Relaxed structures: Mg4As2Se

In Mg4As2Se, every Se atom was replaced by S or Te. Each began in the structure of Mg4As2Se, and the atoms and the lattice relaxed within its symmetry.

Mg4As2Te (P-6m2), held on the lattice of Mg4As2Se, relaxed in PBEsol (GPAW):
{"group": "P-6m2", "cell": {"a": 4.501, "c": 10.801}, "sites": [["As", "2h", "1/3", "2/3", 0.2246], ["Mg", "1c", "1/3", "2/3", 0], ["Mg", "1d", "1/3", "2/3", 0.5], ["Mg", "2i", "2/3", "1/3", 0.2327], ["Te", "1f", "2/3", "1/3", 0.5]]}
